Relaxed structures: amorphous B50C50 at 2.507 g/cm³

A learned potential made each cell by melting and quenching, and DFT then relaxed it at 0 K.

A cell of the glass, at a fixed density (B50C50), relaxed in r2SCAN+rVV10:
100
Lattice="9.1089 0 0 0 9.1089 0 0 0 9.1089" pbc="T T T"
C 7.663 4.503 0.193
B 0.887 0.798 0.325
B 3.39 1.997 0.417
C 8 3.126 0.364
C 2.952 7.322 0.418
C 8.894 6.988 0.74
B 6.146 7.369 0.723
B 4.416 7.97 0.728
B 5.621 1.317 0.788
C 1.518 4.889 0.873
B 6.718 5.417 1.047
C 7.473 6.934 1.32
B 2.01 6.369 1.38
C 8.741 2.855 1.588
C 0.506 1.522 1.66
C 3.046 2.626 1.845
B 0.333 4.355 1.829
B 2.619 4.153 1.938
C 5.095 7.243 1.98
C 0.667 6.885 2.148
C 5.037 0.831 2.27
B 4.707 5.77 2.345
B 1.766 1.945 2.544
C 6.08 4.951 2.477
B 8.907 0.443 2.568
B 7.484 5.984 2.642
B 4.294 8.553 2.561
B 4.303 2.163 2.739
B 7.505 2.545 2.696
B 6.541 7.714 2.667
B 6.439 0.265 2.767
C 3.285 5.307 2.803
C 9.008 5.567 2.806
C 0.546 8.241 3.018
B 6.214 3.48 3.099
C 7.647 1.084 3.233
B 2.517 6.599 3.5
C 3.214 8.104 3.641
B 1.899 9.007 3.648
C 4.794 3.039 3.898
B 6.114 5.507 3.959
C 1.817 1.401 4.094
B 3.889 4.398 4.142
C 6.718 6.942 4.162
C 0.344 5.181 4.293
C 1.122 3.862 4.361
B 0.601 2.432 4.531
B 0.365 7.782 4.504
C 1.287 6.428 4.64
B 7.961 0.804 4.784
B 5.207 6.93 4.789
B 2.914 2.17 4.912
C 7.249 3.419 4.913
C 2.482 3.751 4.918
C 4.955 5.333 4.956
C 4.098 8.073 5.004
B 5.791 2.736 5.12
B 8.037 4.827 5.18
C 8.226 2.261 5.332
B 7.613 7.186 5.47
C 8.403 8.554 5.531
B 2.965 4.896 5.801
C 2.249 6.248 5.91
B 4.938 0.048 5.972
C 3.182 7.456 6.14
C 5.248 1.629 6.238
C 3.659 1.809 6.287
C 5.166 5.055 6.369
C 7.76 5.841 6.428
B 2.986 3.256 6.636
C 8.477 2.525 6.831
C 2.346 8.515 6.85
B 1.094 6.415 6.941
C 4.037 4.504 6.996
B 8.968 8.866 6.999
B 2.756 0.817 7.11
B 0.317 3.843 7.187
B 6.449 5.424 7.182
C 4.173 7.234 7.249
C 9.09 5.411 7.305
C 5.125 8.248 7.262
C 1.109 7.931 7.426
C 0.021 1.303 7.468
C 1.726 3.342 7.694
B 5.715 1.786 7.773
B 1.462 1.83 7.939
B 7.667 2.166 8.222
B 8.23 0.359 8.548
C 3.738 4.871 8.458
B 3.682 6.418 8.469
C 6.35 4.867 8.633
B 5.724 8.565 8.63
C 2.409 0.975 8.81
B 5.037 3.969 8.837
B 2.309 4.296 8.785
B 2.127 8.444 8.756
C 6.746 0.795 8.87
B 0.175 8.217 8.878
C 4.836 2.404 9.009
B 8.954 5.539 8.988

A cell of the glass, at a fixed density (B50C50), relaxed in r2SCAN+rVV10:
100
Lattice="9.1089 0 0 0 9.1089 0 0 0 9.1089" pbc="T T T"
C 3.773 0.746 0.018
B 4.594 6.303 0.125
B 2.107 6.166 0.239
C 6.279 0.097 0.288
C 2.339 1.236 0.505
B 6.505 7.654 0.557
C 7.932 2.532 0.706
B 7.659 0.94 0.817
B 8.867 7.644 0.827
B 1.095 0.286 0.921
B 4.988 0.618 0.917
C 3.631 3.652 0.878
B 4.741 4.785 1.268
B 0.184 3.207 1.417
C 6.444 4.764 1.514
B 3.314 2.232 1.606
B 7.543 3.666 1.608
C 2.437 6.144 1.7
C 7.417 7.347 1.756
B 4.034 6.329 1.858
B 3.048 4.653 2.094
C 0.805 8.287 2.052
C 4.6 1.391 2.215
B 6.759 6.103 2.299
C 7.755 0.712 2.514
B 0.236 0.856 2.455
B 1.838 7.213 2.596
C 0.878 2.314 2.674
B 5.701 3.834 2.751
C 7.282 8.446 2.799
C 2.377 2.341 2.86
B 9.031 3.955 2.983
C 5.488 2.315 3.098
C 3.846 0.488 3.218
C 4.573 6.758 3.285
B 8.789 8.559 3.274
C 2.816 3.727 3.433
B 7.004 1.777 3.504
B 4.741 8.4 3.508
C 2.748 1.158 3.71
C 5.946 6.183 3.675
C 7.905 3.11 3.925
C 6.259 8.515 3.97
B 0.245 2.584 4.13
C 5.913 4.692 4.072
C 2.253 7.149 4.071
C 0.592 4.93 4.238
C 3.642 6.875 4.388
C 7.298 4.315 4.59
B 5.092 2.451 4.707
B 1.798 3.9 4.679
C 6.445 7.178 4.737
C 6.734 0.635 4.843
B 3.586 3.66 4.788
B 1.536 5.953 4.847
C 8.975 8.205 4.796
B 8.431 5.241 5.021
B 1.418 8.077 4.972
B 2.166 1.184 5.131
C 4.994 4.15 5.153
B 7.954 7.076 5.188
B 8.091 0.233 5.463
C 1.116 2.483 5.45
C 5.698 1.376 5.643
B 4.134 6.644 5.84
B 2.626 2.849 5.97
C 5.64 6.961 6.027
C 2.027 9.022 5.953
B 7.466 4.548 6.329
B 8.947 2.336 6.409
C 8.184 6.068 6.435
B 5.616 4.476 6.529
C 1.715 6.039 6.466
C 8.627 0.881 6.778
C 3.099 6.213 6.911
B 6.618 6.02 6.974
C 5.61 1.267 7.117
C 7.86 3.247 7.106
B 0.41 6.122 7.266
B 6.359 2.758 7.413
B 5.871 7.684 7.382
C 1.902 8.8 7.363
C 2.969 2.468 7.475
B 0.482 0.19 7.699
C 6.26 0.029 7.827
B 1.85 7.274 7.828
B 7.792 0.311 7.863
B 4.236 1.531 7.853
C 5.361 3.912 7.953
B 2.645 0.871 8.062
C 3.278 6.218 8.343
B 8.486 3.175 8.514
B 3.986 3.4 8.501
C 6.111 6.606 8.558
B 0.829 5.043 8.732
B 2.035 2.617 8.781
C 0.586 6.567 8.865
B 5.884 5.023 9.012
C 0.845 3.595 9.053
C 8.86 9.083 9.08

A cell of the glass, at a fixed density (B50C50), relaxed in r2SCAN+rVV10:
100
Lattice="9.1089 0 0 0 9.1089 0 0 0 9.1089" pbc="T T T"
C 5.82 1.64 0.246
C 3.534 6.411 0.16
C 4.529 4.024 0.261
B 1.376 4.521 0.633
C 7.125 3.942 0.683
B 2.145 6.076 0.711
C 3.869 9.006 0.699
B 5.357 0.25 0.817
B 0.75 0.731 0.929
B 8.647 7.34 0.974
B 6.79 2.484 1.133
B 6.554 7.013 1.209
B 3.446 6.838 1.624
C 8.93 8.774 1.626
B 6.953 5.095 1.709
B 4.577 4.23 1.786
C 3.298 8.346 1.783
C 6.198 8.407 1.787
B 7.472 0.202 1.921
C 1.267 3.64 1.943
C 7.89 6.347 1.873
C 0.894 2.065 1.959
C 7.358 1.709 2.358
C 2.565 5.908 2.441
B 2.679 4.324 2.478
C 2.018 1.311 2.591
C 5.616 5.061 2.572
B 2.239 8.885 2.716
B 3.765 3.211 2.931
B 0.194 8.059 2.924
C 3.226 1.769 3.015
C 8.731 2.021 2.975
C 0.452 4.274 2.972
C 8.391 6.739 3.248
B 5.769 8.401 3.281
B 6.292 1.829 3.546
C 8.733 3.344 3.62
B 0.514 5.714 3.68
C 1.983 6.487 3.714
C 1.559 7.944 3.746
B 5.116 3.958 3.83
B 5.298 5.876 3.815
C 5.454 0.61 4.002
B 3.994 0.948 4.11
B 8.812 0.955 4.141
B 3.322 4.016 4.312
C 6.054 7.16 4.346
C 7.542 7.16 4.306
C 6.244 3.087 4.532
B 7.573 3.813 4.498
B 0.858 3.944 4.792
C 4.263 5.187 4.853
B 2.958 6.109 4.89
C 0.935 0.834 5.027
C 7.721 0.303 5.091
B 2.142 1.723 5.135
C 2.202 3.286 5.146
C 1.382 8.497 5.151
B 6.28 0.72 5.313
C 7.946 4.914 5.476
C 0.196 5.145 5.496
C 3.364 0.854 5.581
B 8.098 7.791 5.677
B 2.807 8.534 5.754
B 5.779 7.21 5.935
B 8.801 0.845 5.996
B 5.964 3.017 6.118
B 0.93 6.27 6.227
C 0.496 7.773 6.214
C 3.272 7.224 6.367
B 4.64 5.202 6.483
B 6.95 5.462 6.461
C 5.76 1.463 6.597
B 2.499 3.56 6.6
C 2.395 6.102 6.564
B 4.253 1.294 6.74
C 7.102 7.054 6.661
C 4.6 6.923 6.82
C 5.931 4.391 7.003
C 2.981 4.893 7.198
C 8.823 1.657 7.269
C 2.236 2.53 7.743
B 1.105 1.567 7.807
B 0.61 8.17 7.802
B 6.491 1.736 7.909
C 7.883 2.372 7.93
C 3.515 1.829 8.106
B 7.354 6.841 8.119
B 1.845 3.965 8.165
B 4.729 6.771 8.358
C 0.384 4.482 8.513
C 1.406 0.241 8.587
C 8.798 7.192 8.59
B 5.971 4.621 8.686
B 2.953 0.517 8.767
B 8.214 3.621 8.769
B 3.282 4.863 8.837
B 0.562 5.941 8.94
B 4.578 2.534 8.957
C 6.107 6.392 8.972

A cell of the glass, at a fixed density (B50C50), relaxed in r2SCAN+rVV10:
100
Lattice="9.1089 0 0 0 9.1089 0 0 0 9.1089" pbc="T T T"
C 4.693 5.212 0.03
C 4.393 6.556 0.005
B 8.442 0.573 0.052
B 6.636 8.566 0.156
C 6.901 0.947 0.435
C 1.44 6.036 0.436
C 7.93 5.155 0.481
B 7.12 3.874 0.735
C 2.304 0.668 0.862
C 2.16 3.319 0.905
B 0.418 7.147 0.911
C 9.08 8.566 0.941
B 3.836 0.522 1.333
B 3.768 3.193 1.29
C 3.92 6.993 1.305
B 1.574 4.72 1.39
C 4.411 4.652 1.362
B 0.034 5.595 1.357
C 6.738 7.609 1.404
C 4.559 1.845 1.538
B 6.159 1.842 1.462
B 1.445 1.946 1.536
B 7.085 6.08 1.48
B 2.383 6.813 1.497
B 1.37 8.788 1.535
C 6.831 3.099 1.98
C 4.36 8.268 1.978
C 3.826 5.749 2.131
B 8.076 8.225 2.058
C 5.762 7.91 2.534
B 5.743 4.155 2.554
C 0.361 2.142 2.706
C 0.816 4.923 2.685
C 1.925 7.884 2.68
C 6.594 5.521 2.899
B 3.24 8.667 3.014
B 4.304 1.94 3.117
B 7.888 2.955 3.068
B 0.382 3.629 3.37
B 3.179 5.475 3.473
C 5.858 6.71 3.46
C 8.117 8.745 3.553
C 4.907 3.326 3.683
B 7.773 4.787 3.678
B 8.392 1.21 3.809
B 0.554 5.951 3.797
B 6.582 8.563 3.818
C 3.468 0.814 3.926
C 1.315 7.34 3.948
B 3.626 3.973 4.115
B 0.901 1.851 4.207
C 7.366 2.351 4.521
C 2.326 6.309 4.468
B 0.058 8.059 4.568
C 2.268 1.357 4.72
B 5.827 2.58 4.725
C 8.51 5.513 4.816
C 0.792 3.384 4.95
B 5.783 7.12 4.903
B 4.337 0.04 5.044
C 5.796 8.722 5.131
B 2.323 2.939 5.232
B 8.677 2.268 5.436
B 0.256 4.613 5.739
C 2.437 5.768 5.746
B 7.84 6.541 5.71
B 3.269 4.35 5.844
B 2.159 0.535 6.058
C 5.039 2.435 6.127
C 6.293 6.259 6.078
C 8.722 7.811 6.089
C 3.444 8.848 6.25
B 6.221 0.164 6.54
B 5.942 4.841 6.456
B 3.535 2.655 6.638
C 4.604 3.945 6.624
B 1.028 7.83 6.813
C 2.041 6.625 6.894
B 3.349 7.415 6.876
C 5.979 1.604 6.978
C 8.788 2.174 7.112
B 7.307 2.647 7.155
B 5.842 7.218 7.222
B 8.105 8.695 7.172
C 1.302 0.224 7.415
C 6.961 4.167 7.376
C 0.418 4.782 7.358
C 9.051 0.808 7.745
B 0.623 3.277 7.726
C 6.777 8.257 7.765
B 3.758 8.871 7.796
C 2.776 2.122 7.907
B 1.41 5.795 8.005
C 4.413 7.441 7.982
B 5.212 4.24 8.086
B 8.142 4.919 8.082
C 2.558 0.66 8.435
B 6.262 1.853 8.449
C 1.903 2.981 8.611
C 6.37 3.363 8.62

A cell of the glass, at a fixed density (B50C50), relaxed in r2SCAN+rVV10:
100
Lattice="9.1089 0 0 0 9.1089 0 0 0 9.1089" pbc="T T T"
C 2.19 4.607 0.034
B 4.294 0.3 0.247
B 7.725 7.988 0.214
B 3.947 4.834 0.341
B 0.871 5.288 0.31
B 6.06 3.374 0.422
C 8.673 4.475 0.432
B 2.593 7.087 0.365
B 6.158 8.461 0.473
C 8.192 1.944 0.596
C 3.224 8.435 0.745
B 6.606 1.738 0.861
B 2.624 2.155 0.862
C 1.113 6.847 0.866
B 0.188 8.154 0.873
C 2.245 0.546 1.036
C 7.573 5.497 1.037
C 5.557 0.59 1.071
C 8.782 3.179 1.345
C 6.535 4.501 1.5
B 2.505 4.393 1.735
C 4.14 5.075 1.833
B 7.889 7.847 2.042
B 0.997 0.079 2.123
B 7.416 3.393 2.111
B 0.482 6.021 2.091
C 2.395 2.922 2.155
B 0.824 2.583 2.293
C 5.388 4.891 2.338
B 3.476 7.686 2.332
B 2.832 0.234 2.439
C 8.105 6.284 2.367
B 1.932 6.824 2.432
B 5.895 8.768 2.381
C 1.633 5.272 2.84
B 3.208 5.699 2.943
C 7.312 8.889 3.021
C 0.373 1.236 3.062
B 7.927 1.153 3.08
C 1.959 8.167 3.091
C 7.146 2.465 3.243
C 4.833 7.905 3.154
B 2.882 2.43 3.558
C 3.395 0.97 3.701
C 5.54 5.211 3.746
B 7.893 5.885 3.919
B 4.615 0.089 4.077
B 1.142 4.437 4.089
B 5.451 6.799 4.128
B 2.062 0.096 4.199
C 6.459 2.829 4.354
B 4.12 5.536 4.442
C 2.104 3.147 4.641
C 8.824 4.729 4.637
B 7.109 8.567 4.557
C 0.755 0.778 4.657
C 7.005 6.939 4.743
B 6.234 4.292 4.765
C 5.835 0.246 5.169
B 1.09 2.165 5.218
B 5.931 1.822 5.296
B 2.288 4.296 5.582
C 0.969 5.124 5.61
B 3.665 6.626 5.581
B 8.702 0.255 5.777
B 6.223 6.494 6.034
B 7.686 7.667 6.024
B 8.774 4.112 6.096
C 3.679 4.917 6.058
B 1.092 6.495 6.136
C 6.261 4.931 6.304
C 8.183 1.602 6.417
C 0.127 2.599 6.365
C 2.5 7.297 6.362
B 5.024 4.031 6.546
C 5.433 2.451 6.615
C 5.616 8.968 6.56
C 8.976 7.101 6.804
C 7.617 4.699 7.024
B 1.861 8.626 7.03
C 6.219 7.766 7.054
B 4.918 1.12 7.154
B 6.897 2.101 7.179
B 1.557 2.23 7.241
B 3.12 6.013 7.151
C 0.289 8.468 7.242
C 2.36 0.869 7.545
B 8.134 6.064 7.604
C 3.768 1.179 8.119
B 7.75 3.935 8.339
B 2.187 3.153 8.479
C 6.331 7.416 8.523
C 8.787 8.884 8.54
C 7.181 2.51 8.644
C 3.658 2.556 8.674
C 3.142 5.862 8.653
B 1.499 1.358 8.899
C 7.396 6.461 8.911
C 9.101 1.022 9.063
C 4.614 3.492 9.054

A cell of the glass, at a fixed density (B50C50), relaxed in r2SCAN+rVV10:
100
Lattice="9.1089 0 0 0 9.1089 0 0 0 9.1089" pbc="T T T"
C 2.565 1.419 0.15
B 6.911 2.602 0.203
B 5.739 4.868 0.334
B 7.508 0.043 0.376
C 6.309 1.139 0.408
C 8.917 4.7 0.411
B 3.107 7.969 0.45
C 8.931 0.648 0.526
C 3.429 2.56 0.7
C 2.62 3.89 0.806
B 1.002 5.85 0.789
C 2.535 0.243 0.996
B 1.073 3.797 1.097
C 6.623 3.919 1.138
C 4.403 7.581 1.192
B 5.431 6.46 1.426
B 0.972 9.071 1.351
C 7.843 4.735 1.484
B 8.705 7.109 1.511
B 5.427 0.91 1.753
B 9.044 1.506 1.918
B 3.561 0.477 2.134
B 4.127 2.038 2.117
B 2.88 4.807 2.103
C 1.789 5.899 2.133
C 7.765 6.095 2.214
C 0.589 2.878 2.312
C 4.742 8.554 2.282
C 0.456 8.061 2.467
B 6.285 3.461 2.614
C 6.393 6.708 2.594
C 5.673 2.068 2.848
B 1.679 7.204 2.929
B 8.172 4.627 3.041
B 0.018 0.306 3.14
B 5.904 8.103 3.156
B 1.405 1.721 3.384
B 3.082 1.372 3.474
C 0.466 3.887 3.46
C 3.546 4.751 3.468
B 1.49 5.111 3.541
B 3.619 8.739 3.69
C 6.76 4.366 3.769
B 7.125 5.941 3.831
B 4.428 2.345 3.899
C 2.808 7.455 4.014
B 3.649 6.13 4.228
C 4.071 3.751 4.344
B 5.982 1.411 4.385
C 6.238 8.969 4.411
C 0.431 1.061 4.451
B 4.233 0.901 4.854
C 0.149 3.555 4.857
B 8.566 2.202 5.075
C 1.461 5.55 5.092
B 6.798 3.95 5.244
C 7.571 6.847 5.2
B 1.816 7.199 5.282
C 6.956 2.299 5.361
C 6.99 8.276 5.51
B 1.351 0.61 5.64
C 4.304 4.241 5.624
C 4.214 5.703 5.631
C 0.69 4.502 5.709
B 6.808 5.436 6.131
B 2.655 5.841 6.232
C 1.239 8.278 6.187
C 3.775 1.118 6.409
C 5.363 6.261 6.42
B 5.724 7.794 6.444
B 7.887 0.035 6.515
C 2.327 1.573 6.509
C 7.996 6.348 6.462
B 7.641 1.668 6.795
B 6.383 2.826 6.763
B 4.798 3.571 6.895
B 2.743 7.724 6.873
C 3.895 8.799 6.877
B 1.581 2.706 7.15
C 0.9 4.123 7.134
C 0.095 8.444 7.183
C 4.76 2.002 7.271
C 2.022 5.104 7.512
C 8.445 7.155 7.595
C 5.1 8.642 7.679
B 5.381 5.713 7.827
C 7.574 2.894 7.894
B 5.615 0.929 8.129
C 1.701 1.463 8.114
B 8.74 3.957 8.101
B 0.493 0.444 8.28
C 4.615 4.434 8.355
C 2.584 7.243 8.351
B 4.35 2.875 8.568
B 3.033 4.687 8.631
C 1.81 6.105 8.574
B 5.197 7.614 8.87
C 6.158 6.377 9.006
B 8.872 6.41 8.986
B 7.466 7.42 9.003
